Relaxed structures from a DFT study of O on Si's site at the stacking fault on (110) in MoSi2 (I4/mmm)

They can include metastable forms and reference structures, such as a clean host or a free molecule. Learned potentials proposed many of the starting structures, and made any amorphous part.

A guest at one site (Mo44OSi87), relaxed in r2SCAN:
132
Lattice="9.035 0 0 4.4965 7.8366 0 -2.2587 0 24.8242" pbc="T T T"
Si 1.114 0.636 1.176
Si 5.631 0.635 1.176
Mo 3.382 1.949 1.172
Mo 7.9 1.949 1.172
Si 5.651 3.263 1.174
Si 10.168 3.263 1.174
Si 3.363 4.555 1.176
Si 7.88 4.555 1.176
Mo 5.63 5.868 1.172
Mo 10.147 5.868 1.172
Si 7.899 7.181 1.176
Si 12.415 7.181 1.174
Si 2.267 1.306 3.437
Si 6.783 1.305 3.437
Si 4.496 2.596 3.436
Si 9.012 2.596 3.438
Mo 2.248 3.909 3.435
Mo 6.763 3.91 3.433
Si 4.517 5.225 3.44
Si 9.032 5.223 3.441
Si 6.744 6.514 3.442
Si 11.261 6.515 3.441
Mo 4.493 7.828 3.434
Mo 9.012 7.829 3.438
Si 1.109 0.635 5.688
Si 5.624 0.633 5.702
Mo 3.378 1.951 5.704
Mo 7.89 1.963 5.694
Si 5.648 3.269 5.706
Si 10.167 3.267 5.699
Si 3.361 4.56 5.692
Si 7.868 4.557 5.702
Mo 5.634 5.862 5.699
Mo 10.14 5.865 5.701
Si 7.893 7.18 5.715
Si 12.414 7.183 5.721
Si 2.264 1.282 7.932
Si 8.998 2.587 7.927
Mo 4.459 7.822 7.892
Si 6.776 1.301 7.965
Si 4.49 2.591 7.972
Mo 2.245 3.915 7.966
Mo 6.751 3.901 7.991
Si 4.51 5.238 7.966
Si 9.019 5.239 7.961
Si 11.268 6.527 7.967
Si 6.706 6.558 8.018
Mo 9.015 7.829 7.978
Si 1.064 3.387 10.095
Si 5.666 0.64 10.198
Mo 7.975 1.95 10.226
Si 5.581 3.302 10.213
Si 3.371 4.573 10.218
Si 7.901 4.571 10.223
Mo 5.624 5.82 10.238
Mo 10.159 5.9 10.216
Si 3.462 7.208 10.209
Si 7.779 7.22 10.226
Mo 3.342 1.96 10.251
O 1.124 1.712 10.457
Si 5.616 7.222 12.341
Si 3.422 0.596 12.448
Si 7.929 0.596 12.436
Mo 5.652 1.948 12.391
Si 3.36 3.289 12.441
Si 7.867 3.287 12.447
Si 10.173 4.535 12.41
Si 5.656 4.566 12.44
Mo 3.359 5.857 12.439
Mo 7.913 5.854 12.444
Si 10.14 7.18 12.423
Mo 1.121 1.948 12.509
Si 0.013 1.287 14.692
Si 4.536 1.299 14.679
Si 2.257 2.603 14.701
Si 6.762 2.59 14.68
Mo 4.517 3.901 14.667
Mo 9.033 3.894 14.671
Si 2.266 5.217 14.681
Si 6.786 5.219 14.682
Si 4.501 6.516 14.652
Si 9.012 6.511 14.682
Mo 6.764 7.83 14.672
Mo 11.277 7.828 14.67
Si -1.141 0.63 16.946
Si 3.376 0.63 16.939
Mo 1.13 1.947 16.946
Mo 5.647 1.947 16.939
Si 7.918 3.261 16.942
Si 5.626 4.552 16.944
Mo 3.378 5.865 16.936
Mo 7.896 5.864 16.941
Si 5.645 7.178 16.945
Si 10.164 7.179 16.946
Si 3.402 3.263 16.95
Si 1.11 4.551 16.951
Si 0.014 1.303 19.209
Si 4.531 1.302 19.207
Si 2.242 2.592 19.21
Si 6.759 2.592 19.208
Mo 4.511 3.907 19.206
Mo 9.027 3.907 19.205
Si 2.263 5.221 19.207
Si 6.78 5.22 19.209
Si 4.49 6.511 19.209
Si 9.007 6.511 19.21
Mo 6.76 7.824 19.205
Mo 11.277 7.825 19.205
Si -1.142 0.635 21.472
Si 3.376 0.635 21.472
Mo 1.127 1.948 21.47
Mo 5.644 1.948 21.47
Si 3.395 3.262 21.472
Si 7.912 3.262 21.472
Si 1.106 4.553 21.472
Si 5.624 4.553 21.472
Mo 3.375 5.867 21.469
Mo 7.892 5.867 21.47
Si 5.643 7.18 21.471
Si 10.16 7.18 21.472
Si 0.01 1.303 23.736
Si 4.528 1.303 23.736
Si 2.239 2.594 23.736
Si 6.757 2.594 23.735
Mo 4.508 3.908 23.733
Mo 9.025 3.908 23.733
Si 2.259 5.222 23.736
Si 6.776 5.222 23.736
Si 4.488 6.513 23.736
Si 9.005 6.513 23.736
Mo 6.756 7.826 23.733
Mo 11.274 7.826 23.733

A guest at one site (Mo44OSi87), relaxed in r2SCAN:
132
Lattice="9.035 0 0 4.4965 7.8366 0 -2.2587 0 24.8242" pbc="T T T"
Si 1.115 0.664 1.193
Si 5.635 0.663 1.181
Mo 3.393 1.981 1.17
Mo 7.903 1.966 1.179
Si 5.652 3.291 1.181
Si 10.177 3.291 1.165
Si 3.371 4.581 1.181
Si 7.88 4.586 1.183
Mo 5.624 5.907 1.2
Mo 10.155 5.895 1.194
Si 7.9 7.211 1.192
Si 12.418 7.211 1.176
Mo 4.522 0.023 3.443
Si 6.792 1.332 3.449
Si 2.276 1.351 3.41
Si 4.498 2.616 3.448
Si 8.996 2.676 3.39
Mo 2.248 3.928 3.439
Mo 6.766 3.924 3.439
Mo 0.057 0.067 3.538
Si 4.519 5.256 3.457
Si 9.031 5.262 3.454
Si 11.278 6.545 3.469
Si 6.74 6.55 3.492
O 1.053 1.077 5.309
Si 5.629 0.644 5.717
Mo 3.36 1.937 5.691
Mo 8.009 1.916 5.684
Si 5.622 3.281 5.705
Si 10.17 3.296 5.683
Si 3.361 4.548 5.714
Si 7.885 4.537 5.707
Mo 5.629 5.791 5.709
Mo 10.157 5.885 5.708
Si 7.895 7.16 5.724
Si 12.467 7.154 5.765
Si 4.484 2.575 7.949
Si 6.716 6.534 7.924
Si 2.249 1.27 7.981
Si 6.792 1.288 7.961
Si 9.027 2.555 7.954
Mo 2.236 3.883 7.96
Mo 6.772 3.878 7.957
Si 4.513 5.202 7.969
Si 9.029 5.205 7.965
Si 11.253 6.5 7.972
Mo 9.01 7.815 7.976
Mo 4.453 7.787 8.051
Si 1.146 0.62 10.224
Si 5.658 0.626 10.214
Mo 3.381 1.939 10.216
Mo 7.892 1.947 10.227
Si 1.096 3.248 10.206
Si 5.622 3.246 10.207
Si 3.39 4.539 10.214
Si 7.899 4.543 10.211
Mo 5.641 5.843 10.217
Mo 10.14 5.851 10.218
Si 3.341 7.171 10.195
Si 7.862 7.162 10.201
Si 3.402 0.628 12.426
Si 7.919 0.626 12.423
Mo 1.123 1.942 12.43
Mo 5.637 1.942 12.434
Si 3.362 3.253 12.429
Si 7.877 3.256 12.429
Si 5.65 4.545 12.425
Si 10.168 4.546 12.428
Mo 3.371 5.862 12.426
Mo 7.888 5.861 12.435
Si 5.611 7.167 12.429
Si 10.125 7.172 12.428
Si 0.011 1.3 14.679
Si 4.528 1.301 14.68
Si 2.235 2.595 14.68
Si 6.752 2.596 14.68
Mo 4.505 3.909 14.674
Mo 9.024 3.907 14.673
Si 2.26 5.22 14.679
Si 6.776 5.219 14.68
Si 4.482 6.514 14.68
Si 9 6.515 14.68
Mo 6.753 7.826 14.675
Mo 11.272 7.826 14.674
Si -1.147 0.64 16.944
Si 3.371 0.64 16.944
Mo 1.124 1.955 16.944
Mo 5.641 1.955 16.943
Si 3.394 3.27 16.945
Si 7.912 3.27 16.945
Si 1.102 4.558 16.944
Si 5.619 4.558 16.945
Mo 3.372 5.873 16.943
Mo 7.89 5.873 16.943
Si 5.643 7.188 16.945
Si 10.161 7.188 16.945
Mo 2.259 0.001 19.211
Mo 6.777 0.002 19.211
Si 0.011 1.316 19.21
Si 4.529 1.315 19.21
Si 2.238 2.605 19.209
Si 6.756 2.606 19.209
Mo 4.508 3.92 19.211
Mo 9.025 3.92 19.211
Si 2.26 5.234 19.21
Si 6.777 5.234 19.211
Si 4.487 6.524 19.21
Si 9.004 6.524 19.21
Si -1.142 0.653 21.474
Si 3.374 0.652 21.475
Mo 1.126 1.966 21.478
Mo 5.643 1.967 21.478
Si 3.394 3.281 21.474
Si 7.912 3.28 21.475
Si 1.106 4.572 21.474
Si 5.623 4.572 21.476
Mo 3.374 5.885 21.479
Mo 7.892 5.885 21.478
Si 5.642 7.198 21.477
Si 10.16 7.198 21.478
Mo 2.261 0.01 23.744
Mo 6.779 0.012 23.747
Si 0.012 1.325 23.741
Si 4.528 1.326 23.738
Si 2.242 2.618 23.737
Si 6.758 2.617 23.736
Mo 4.509 3.934 23.748
Mo 9.027 3.933 23.741
Si 2.262 5.246 23.743
Si 6.778 5.246 23.742
Si 4.489 6.538 23.745
Si 9.006 6.535 23.742

A guest at one site (Mo44OSi87), relaxed in r2SCAN:
132
Lattice="9.035 0 0 4.4965 7.8366 0 -2.2587 0 24.8242" pbc="T T T"
O 1.454 0.374 0.793
Si 5.619 0.652 1.184
Mo 3.352 1.95 1.16
Mo 7.823 2.001 1.177
Si 5.64 3.239 1.177
Si 10.136 3.285 1.195
Si 3.362 4.562 1.188
Si 7.861 4.583 1.179
Mo 10.158 5.881 1.176
Mo 5.647 5.993 1.153
Si 7.916 7.18 1.156
Si 12.404 7.251 1.233
Mo 4.481 0.004 3.425
Si 6.762 1.322 3.441
Si 4.464 2.61 3.422
Si 9.011 2.571 3.394
Mo 2.23 3.927 3.442
Mo 6.734 3.941 3.425
Si 4.499 5.246 3.435
Si 9.011 5.237 3.438
Si 11.241 6.531 3.444
Si 6.71 6.56 3.425
Si 2.226 1.317 3.458
Mo 4.442 7.823 3.502
Si 1.091 0.652 5.711
Si 5.608 0.653 5.699
Mo 3.362 1.965 5.706
Mo 7.874 1.977 5.707
Si 5.633 3.283 5.693
Si 10.145 3.28 5.688
Si 3.34 4.572 5.7
Si 7.855 4.568 5.695
Mo 5.617 5.878 5.714
Mo 10.121 5.884 5.708
Si 7.878 7.198 5.695
Si 12.399 7.201 5.682
Mo -0.016 0.007 7.979
Mo 4.504 0.008 7.978
Si 2.257 1.318 7.964
Si 6.775 1.319 7.958
Si 4.48 2.614 7.964
Si 8.998 2.614 7.961
Mo 2.234 3.925 7.976
Mo 6.752 3.924 7.98
Si 4.505 5.237 7.961
Si 9.021 5.236 7.961
Si 6.728 6.531 7.962
Si 11.246 6.532 7.961
Si 1.134 0.652 10.213
Si 5.653 0.652 10.212
Mo 3.373 1.964 10.221
Mo 7.891 1.963 10.22
Si 1.094 3.275 10.214
Si 5.611 3.275 10.214
Si 3.383 4.57 10.213
Si 7.901 4.57 10.213
Mo 5.621 5.882 10.22
Mo 10.139 5.881 10.22
Si 3.341 7.193 10.215
Si 7.859 7.193 10.215
Si 7.916 0.65 12.432
Si 3.399 0.65 12.432
Mo 1.119 1.962 12.434
Mo 5.637 1.962 12.433
Si 3.359 3.275 12.431
Si 7.877 3.275 12.431
Si 5.647 4.568 12.432
Si 10.165 4.568 12.432
Mo 3.368 5.88 12.433
Mo 7.885 5.88 12.433
Si 5.607 7.193 12.431
Si 10.125 7.193 12.431
Mo 2.261 0.001 14.676
Mo 6.778 0 14.677
Si 0.014 1.312 14.684
Si 4.532 1.313 14.684
Si 2.237 2.607 14.683
Si 6.755 2.607 14.684
Mo 4.509 3.919 14.677
Mo 9.026 3.919 14.677
Si 2.262 5.231 14.684
Si 6.78 5.231 14.685
Si 4.486 6.526 14.683
Si 9.003 6.526 14.684
Si -1.14 0.643 16.947
Si 3.379 0.643 16.948
Mo 1.131 1.958 16.946
Mo 5.649 1.958 16.948
Si 3.402 3.273 16.948
Si 1.107 4.561 16.948
Si 5.627 4.561 16.949
Mo 3.379 5.875 16.947
Mo 7.897 5.876 16.947
Si 5.65 7.191 16.948
Si 7.918 3.272 16.95
Si 10.167 7.191 16.951
Si 0.021 1.311 19.213
Si 4.541 1.311 19.216
Si 2.25 2.601 19.21
Si 6.768 2.599 19.218
Mo 4.521 3.913 19.219
Mo 9.034 3.915 19.215
Si 2.269 5.227 19.211
Si 6.789 5.228 19.215
Si 4.497 6.518 19.209
Si 9.014 6.518 19.216
Mo 6.768 7.831 19.212
Mo 11.284 7.833 19.218
Si -1.129 0.636 21.489
Si 3.392 0.644 21.478
Mo 5.662 1.939 21.495
Mo 1.147 1.957 21.466
Si 3.408 3.264 21.478
Si 7.926 3.263 21.49
Si 1.12 4.558 21.478
Si 5.639 4.553 21.48
Mo 3.379 5.875 21.474
Mo 7.907 5.874 21.489
Si 5.66 7.189 21.462
Si 10.175 7.183 21.476
Si 0.044 1.301 23.706
Si 2.247 2.599 23.746
Mo 4.511 3.915 23.735
Mo 9.045 3.911 23.738
Si 2.274 5.227 23.746
Si 6.799 5.214 23.75
Si 4.538 6.473 23.686
Mo 6.763 7.83 23.735
Mo 6.86 0.014 23.829
Si 4.547 1.304 23.753
Si 6.777 2.587 23.788
Si 9.03 6.525 23.764

A guest at one site (Mo44OSi87), relaxed in r2SCAN:
132
Lattice="9.035 0 0 4.4965 7.8366 0 -2.2587 0 24.8242" pbc="T T T"
Si 5.6 0.685 1.119
Si 1.118 0.643 1.159
Mo 7.896 1.959 1.185
Si 5.626 3.27 1.201
Si 10.175 3.261 1.173
Si 3.359 4.551 1.2
Si 7.886 4.554 1.16
Mo 5.625 5.863 1.178
Mo 10.154 5.867 1.178
Si 7.898 7.191 1.171
Si 12.412 7.195 1.169
Mo 3.339 1.938 1.26
Si 2.264 1.302 3.418
Si 6.778 1.305 3.419
Si 9.011 2.596 3.437
Si 4.514 5.227 3.439
Si 9.033 5.227 3.431
Si 6.744 6.517 3.437
Si 11.257 6.519 3.431
Si 4.491 2.596 3.453
Mo 2.238 3.922 3.462
Mo 6.763 3.914 3.451
Mo 4.489 7.826 3.45
Mo 9.018 7.821 3.453
Si 1.111 0.639 5.698
Si 5.63 0.639 5.697
Mo 3.38 1.953 5.718
Mo 7.899 1.954 5.716
Si 5.652 3.268 5.702
Si 10.166 3.267 5.702
Si 3.359 4.558 5.701
Si 7.878 4.557 5.702
Mo 5.631 5.872 5.718
Mo 10.147 5.873 5.719
Si 7.9 7.187 5.696
Si 12.415 7.186 5.697
Si 2.267 1.305 7.966
Si 6.786 1.305 7.964
Si 4.493 2.601 7.964
Si 9.01 2.6 7.963
Mo 2.246 3.911 7.984
Mo 6.763 3.912 7.984
Si 4.517 5.224 7.965
Si 9.035 5.224 7.965
Si 6.741 6.52 7.964
Si 11.259 6.52 7.963
Mo 4.493 7.83 7.983
Mo 9.011 7.831 7.983
Si 1.144 0.639 10.216
Si 5.662 0.639 10.215
Mo 3.38 1.953 10.22
Mo 7.898 1.953 10.221
Si 1.099 3.266 10.215
Si 5.617 3.267 10.215
Si 3.393 4.557 10.216
Si 7.91 4.558 10.216
Mo 5.629 5.872 10.221
Mo 10.146 5.871 10.22
Si 3.348 7.185 10.214
Si 7.865 7.185 10.215
Si 3.403 0.639 12.432
Si 7.92 0.639 12.432
Mo 1.122 1.953 12.427
Mo 5.639 1.953 12.426
Si 3.358 3.267 12.432
Si 7.875 3.267 12.432
Si 5.651 4.558 12.432
Si 10.169 4.557 12.431
Mo 3.37 5.871 12.426
Mo 7.888 5.872 12.427
Si 5.606 7.185 12.432
Si 10.124 7.185 12.432
Si 0.009 1.305 14.681
Si 4.527 1.305 14.683
Si 2.234 2.601 14.683
Si 6.751 2.6 14.684
Mo 4.505 3.913 14.663
Mo 9.023 3.912 14.664
Si 2.259 5.224 14.682
Si 6.776 5.225 14.682
Si 4.483 6.52 14.684
Si 9 6.52 14.684
Mo 6.753 7.831 14.664
Mo 11.27 7.83 14.664
Si -1.148 0.639 16.949
Mo 1.121 1.953 16.929
Mo 5.64 1.954 16.931
Si 3.393 3.268 16.945
Si 7.908 3.267 16.946
Si 1.101 4.558 16.946
Si 5.619 4.557 16.945
Mo 3.372 5.872 16.929
Mo 7.888 5.873 16.928
Si 3.371 0.639 16.951
Si 5.641 7.187 16.951
Si 10.156 7.186 16.95
Si 0.006 1.301 19.229
Si 4.52 1.305 19.227
Si 2.232 2.596 19.194
Si 6.753 2.596 19.21
Mo 4.505 3.914 19.196
Mo 9.015 3.921 19.185
Si 2.255 5.227 19.208
Si 6.774 5.227 19.216
Si 4.486 6.517 19.21
Si 8.998 6.519 19.216
Mo 6.759 7.82 19.195
Mo 11.266 7.825 19.197
Mo 1.081 1.937 21.387
Si 3.367 3.27 21.445
Si 1.1 4.551 21.447
Si -1.14 0.643 21.488
Si 3.342 0.685 21.528
Mo 5.637 1.959 21.462
Si 7.916 3.261 21.474
Si 5.628 4.554 21.487
Mo 3.367 5.863 21.469
Mo 7.895 5.866 21.469
Si 5.64 7.19 21.476
Si 10.153 7.195 21.478
Mo 6.796 0.018 23.736
Si 0.106 1.305 23.736
Si 4.525 1.296 23.736
Si 6.767 2.615 23.736
O 2.349 3.451 23.736
Mo 0.094 3.88 23.736
Mo 4.547 3.928 23.736
Si 2.287 5.198 23.736
Si 6.764 5.249 23.736
Si 4.489 6.52 23.736
Si 9.041 6.487 23.736
Mo 6.768 7.759 23.736

A guest at one site (Mo44OSi87), relaxed in r2SCAN:
132
Lattice="9.035 0 0 4.4965 7.8366 0 -2.2587 0 24.8242" pbc="T T T"
Si 1.116 0.652 1.181
Si 5.633 0.651 1.181
Mo 3.384 1.965 1.17
Mo 7.901 1.965 1.17
Si 5.651 3.278 1.181
Si 10.169 3.278 1.18
Si 3.364 4.57 1.181
Si 7.882 4.57 1.179
Mo 5.632 5.883 1.17
Mo 10.149 5.883 1.17
Si 7.899 7.196 1.18
Si 12.418 7.197 1.18
Mo 0.002 0.012 3.434
Mo 4.518 0.01 3.433
Si 2.268 1.323 3.448
Si 6.788 1.323 3.445
Si 9.018 2.615 3.448
Mo 2.25 3.927 3.434
Mo 6.767 3.928 3.431
Si 4.518 5.243 3.447
Si 9.035 5.241 3.445
Si 6.747 6.534 3.447
Si 11.266 6.534 3.447
Si 4.496 2.613 3.453
Si 1.125 0.665 5.72
Si 5.633 0.655 5.703
Mo 3.384 1.972 5.706
Mo 7.899 1.981 5.695
Si 5.654 3.291 5.706
Si 10.172 3.281 5.723
Si 3.363 4.577 5.706
Si 7.88 4.579 5.707
Mo 5.636 5.888 5.694
Mo 10.148 5.885 5.688
Si 7.897 7.207 5.72
Si 12.421 7.206 5.724
Mo -0.03 0 7.905
Mo 4.531 0.005 7.952
Si 6.782 1.334 7.959
Si 4.493 2.616 7.953
Si 9.015 2.59 7.987
Mo 2.251 3.948 7.97
Mo 6.769 3.955 7.962
Si 9.037 5.248 7.958
Si 4.526 5.255 7.973
Si 11.267 6.544 7.964
Si 6.729 6.586 7.996
Si 2.24 1.302 8.099
Si 1.127 3.148 10.144
Si 5.675 0.656 10.194
Mo 3.48 2.028 10.206
Mo 7.837 2.013 10.223
Si 5.637 3.286 10.194
Si 3.397 4.589 10.205
Si 7.942 4.575 10.189
Mo 5.633 5.92 10.212
Mo 10.161 5.887 10.223
Si 3.39 7.251 10.179
Si 7.875 7.251 10.2
O 1.171 0.063 11.19
Si 3.443 0.65 12.395
Si 7.873 0.647 12.398
Mo 1.141 1.921 12.362
Si 3.371 3.272 12.41
Si 7.873 3.28 12.409
Si 10.177 4.514 12.376
Si 5.65 4.55 12.401
Mo 3.37 5.87 12.444
Mo 7.905 5.866 12.431
Si 10.131 7.185 12.415
Mo 5.647 1.96 12.454
Si 5.617 7.042 12.612
Si 0.019 1.287 14.643
Si 2.229 2.579 14.636
Si 4.53 1.299 14.673
Si 6.757 2.592 14.673
Mo 4.502 3.905 14.673
Mo 9.028 3.893 14.654
Si 2.253 5.21 14.664
Si 6.785 5.203 14.674
Si 4.452 6.508 14.732
Si 9.012 6.508 14.674
Mo 6.76 7.819 14.677
Mo 11.271 7.822 14.682
Si -1.144 0.636 16.938
Si 3.377 0.637 16.95
Mo 1.127 1.944 16.933
Mo 5.643 1.95 16.936
Si 3.391 3.26 16.93
Si 7.916 3.26 16.932
Si 1.103 4.546 16.936
Si 5.619 4.55 16.941
Mo 3.367 5.862 16.947
Mo 7.891 5.865 16.933
Si 5.644 7.181 16.945
Si 10.16 7.181 16.94
Si 0.011 1.307 19.203
Si 4.529 1.308 19.207
Si 2.238 2.597 19.201
Si 6.757 2.598 19.203
Mo 4.507 3.91 19.202
Mo 9.024 3.911 19.201
Si 2.256 5.223 19.21
Si 6.776 5.224 19.205
Si 4.486 6.515 19.206
Si 9.005 6.515 19.205
Mo 6.757 7.828 19.203
Mo 11.274 7.83 19.202
Si -1.143 0.643 21.471
Si 3.374 0.643 21.471
Mo 1.125 1.956 21.466
Mo 5.642 1.956 21.466
Si 3.392 3.27 21.471
Si 7.91 3.27 21.471
Si 1.104 4.561 21.472
Si 5.622 4.561 21.47
Mo 3.373 5.874 21.467
Mo 7.89 5.874 21.466
Si 5.641 7.188 21.472
Si 10.159 7.188 21.472
Mo 2.259 0.001 23.73
Mo 6.777 0.001 23.731
Si 0.01 1.315 23.738
Si 4.527 1.315 23.738
Si 2.239 2.606 23.738
Si 6.757 2.606 23.737
Mo 4.507 3.92 23.73
Mo 9.025 3.92 23.731
Si 2.258 5.233 23.738
Si 6.776 5.233 23.738
Si 4.487 6.525 23.738
Si 9.005 6.525 23.738

A guest at one site (Mo44OSi87), relaxed in r2SCAN:
132
Lattice="9.035 0 0 4.4965 7.8366 0 -2.2587 0 24.8242" pbc="T T T"
Si 1.111 0.639 1.19
Si 5.629 0.639 1.188
Mo 3.378 1.952 1.174
Mo 7.895 1.953 1.176
Si 5.646 3.266 1.188
Si 10.164 3.265 1.192
Si 3.359 4.558 1.188
Si 7.876 4.557 1.187
Mo 5.627 5.87 1.176
Mo 10.143 5.871 1.174
Si 7.894 7.185 1.192
Si 12.41 7.183 1.189
Si 4.493 2.597 3.443
Mo 2.237 3.913 3.438
Mo 6.755 3.907 3.447
Mo 4.484 7.825 3.437
Mo 9.009 7.822 3.439
Si 2.263 1.306 3.47
Si 6.772 1.299 3.464
Si 9.006 2.594 3.456
Si 4.501 5.22 3.462
Si 9.025 5.222 3.457
Si 6.736 6.514 3.455
Si 11.253 6.512 3.456
Si 1.112 0.64 5.714
Mo 3.35 1.936 5.654
Mo 7.886 1.937 5.71
Si 5.626 3.253 5.722
Si 10.16 3.267 5.713
Si 7.858 4.545 5.744
Mo 5.612 5.87 5.705
Mo 10.149 5.871 5.691
Si 7.895 7.178 5.713
Si 12.402 7.177 5.701
Si 5.594 0.674 5.768
Si 3.375 4.508 5.765
Si 2.354 1.354 7.921
Si 9.008 2.602 7.949
Mo 0.01 0.002 7.981
Si 6.791 1.269 7.979
Mo 6.762 3.911 7.988
Mo 2.164 3.964 7.996
Si 9.014 5.214 7.953
Si 4.486 5.257 7.969
Si 6.74 6.514 7.952
Si 11.254 6.516 7.958
Mo 9.009 7.723 7.99
O 4.957 2.858 8.862
Mo 3.394 1.957 10.143
Si 5.678 0.614 10.188
Si 1.183 0.663 10.172
Mo 7.916 1.956 10.234
Si 1.091 3.274 10.193
Si 3.366 4.603 10.189
Si 7.915 4.572 10.196
Mo 5.634 5.88 10.234
Mo 10.153 5.877 10.248
Si 3.359 7.196 10.212
Si 7.867 7.185 10.195
Si 5.711 3.314 10.293
Si 7.94 0.646 12.427
Si 3.41 0.672 12.385
Mo 1.15 1.964 12.417
Mo 5.648 1.971 12.418
Si 3.39 3.27 12.385
Si 7.889 3.288 12.422
Si 10.187 4.562 12.423
Mo 3.382 5.884 12.439
Mo 7.892 5.892 12.43
Si 5.619 7.21 12.42
Si 10.13 7.207 12.424
Si 5.654 4.596 12.464
Mo 2.267 0.009 14.667
Mo 6.784 0.009 14.663
Si 0.024 1.32 14.672
Si 4.535 1.319 14.671
Si 2.249 2.613 14.665
Si 6.763 2.613 14.675
Mo 4.519 3.923 14.674
Mo 9.035 3.924 14.663
Si 2.27 5.234 14.673
Si 6.789 5.24 14.681
Si 4.495 6.533 14.677
Si 9.008 6.534 14.671
Si -1.14 0.649 16.94
Si 3.378 0.649 16.94
Mo 1.13 1.965 16.934
Mo 5.648 1.962 16.936
Si 3.4 3.278 16.942
Si 7.918 3.278 16.941
Si 1.109 4.567 16.94
Si 5.625 4.566 16.941
Mo 3.378 5.883 16.935
Mo 7.897 5.881 16.936
Si 5.65 7.198 16.938
Si 10.166 7.197 16.939
Mo 2.262 0.002 19.202
Mo 6.78 0.001 19.203
Si 0.014 1.316 19.207
Si 4.531 1.316 19.207
Si 2.241 2.606 19.208
Si 6.759 2.606 19.208
Mo 4.51 3.92 19.203
Mo 9.028 3.92 19.203
Si 2.261 5.234 19.208
Si 6.779 5.234 19.208
Si 4.49 6.524 19.208
Si 9.008 6.524 19.209
Si -1.143 0.644 21.476
Si 3.374 0.645 21.476
Mo 1.125 1.958 21.469
Mo 5.642 1.958 21.469
Si 3.393 3.272 21.476
Si 7.91 3.272 21.476
Si 1.105 4.563 21.477
Si 5.622 4.563 21.477
Mo 3.373 5.876 21.469
Mo 7.89 5.876 21.469
Si 5.641 7.19 21.476
Si 10.159 7.19 21.476
Si 0.007 1.309 23.743
Si 4.525 1.31 23.744
Si 2.237 2.601 23.745
Si 6.754 2.601 23.746
Mo 4.505 3.914 23.734
Mo 9.022 3.915 23.734
Si 2.256 5.228 23.744
Si 6.773 5.228 23.744
Si 4.485 6.519 23.746
Si 9.003 6.519 23.744
Mo 6.753 7.833 23.734
Mo 11.271 7.833 23.734

A guest at one site (Mo44OSi87), relaxed in r2SCAN:
132
Lattice="9.035 0 0 4.4965 7.8366 0 -2.2587 0 24.8242" pbc="T T T"
Si 1.118 0.647 1.198
Si 5.632 0.645 1.181
Mo 3.382 1.958 1.19
Mo 7.902 1.956 1.186
Si 5.65 3.272 1.186
Si 10.171 3.269 1.19
Si 3.363 4.564 1.181
Si 7.884 4.565 1.183
Mo 5.63 5.88 1.186
Mo 10.145 5.875 1.168
Si 7.898 7.195 1.19
Si 12.415 7.19 1.185
Mo 0.002 -0.001 3.436
Si 6.78 1.316 3.443
Si 4.494 2.602 3.445
Mo 2.253 3.938 3.437
Si 4.516 5.224 3.442
Si 9.03 5.229 3.445
Si 11.256 6.518 3.416
Mo 9.035 7.83 3.436
Si 2.256 1.306 3.536
Si 9.036 2.61 3.451
Mo 6.767 3.919 3.457
Si 6.762 6.538 3.45
Si 5.62 0.646 5.708
Mo 3.432 1.986 5.708
Mo 7.904 1.966 5.719
Si 10.202 3.18 5.702
Si 5.637 3.262 5.704
Si 3.357 4.551 5.708
Si 7.874 4.56 5.703
Mo 5.639 5.876 5.718
Mo 10.126 5.864 5.709
Si 12.29 7.119 5.662
Si 7.838 7.264 5.7
O 0.276 0.154 5.779
Si 2.256 1.304 7.872
Mo 0.009 0.003 7.995
Si 6.776 1.314 7.968
Si 4.49 2.606 7.961
Si 9.036 2.621 7.963
Mo 2.253 3.939 7.984
Mo 6.767 3.918 7.97
Si 4.515 5.217 7.966
Si 9.035 5.228 7.962
Si 6.771 6.536 7.962
Si 11.262 6.523 7.972
Mo 9.034 7.83 7.985
Si 5.66 0.647 10.211
Si 1.166 0.652 10.183
Mo 3.383 1.959 10.211
Mo 7.902 1.955 10.204
Si 1.108 3.269 10.206
Si 5.616 3.271 10.207
Si 3.392 4.564 10.209
Si 7.918 4.566 10.211
Mo 5.628 5.882 10.203
Mo 10.145 5.876 10.231
Si 3.333 7.185 10.212
Si 7.869 7.193 10.206
Si 3.401 0.648 12.424
Si 7.92 0.65 12.425
Mo 1.121 1.957 12.421
Mo 5.642 1.961 12.425
Si 3.363 3.27 12.422
Si 7.88 3.27 12.423
Si 5.65 4.568 12.424
Si 10.169 4.562 12.428
Mo 3.376 5.877 12.424
Mo 7.884 5.878 12.424
Si 5.611 7.193 12.416
Si 10.125 7.194 12.428
Mo 2.259 0.001 14.669
Mo 6.775 0.001 14.667
Si 0.013 1.312 14.678
Si 4.529 1.313 14.678
Si 2.235 2.606 14.678
Si 6.752 2.608 14.679
Mo 4.506 3.919 14.668
Mo 9.025 3.919 14.668
Si 2.26 5.231 14.678
Si 6.778 5.231 14.678
Si 4.484 6.526 14.677
Si 9 6.525 14.678
Si -1.147 0.645 16.944
Si 3.37 0.645 16.944
Mo 1.124 1.96 16.938
Mo 5.641 1.96 16.939
Si 3.394 3.275 16.944
Si 7.912 3.275 16.945
Si 1.101 4.563 16.944
Si 5.618 4.563 16.944
Mo 3.372 5.878 16.939
Mo 7.889 5.878 16.939
Si 5.643 7.193 16.944
Si 10.16 7.193 16.944
Mo 2.259 0 19.207
Mo 6.776 0.001 19.208
Si 0.011 1.315 19.211
Si 4.528 1.315 19.211
Si 2.237 2.605 19.211
Si 6.755 2.605 19.21
Mo 4.506 3.919 19.208
Mo 9.024 3.919 19.207
Si 2.259 5.233 19.211
Si 6.776 5.233 19.21
Si 4.486 6.523 19.21
Si 9.003 6.523 19.211
Si -1.143 0.647 21.477
Si 3.373 0.646 21.477
Mo 1.124 1.96 21.474
Mo 5.642 1.96 21.476
Si 3.392 3.273 21.478
Si 7.91 3.273 21.477
Si 1.104 4.564 21.477
Si 5.621 4.564 21.477
Mo 3.373 5.878 21.475
Mo 7.89 5.878 21.474
Si 5.641 7.192 21.477
Si 10.158 7.192 21.477
Mo 2.258 0.001 23.74
Mo 6.778 0.001 23.744
Si 0.01 1.314 23.746
Si 4.526 1.314 23.742
Si 2.237 2.604 23.75
Si 6.759 2.605 23.745
Mo 4.507 3.918 23.744
Mo 9.025 3.918 23.74
Si 2.257 5.231 23.742
Si 6.775 5.232 23.741
Si 4.489 6.525 23.745
Si 9.005 6.523 23.741
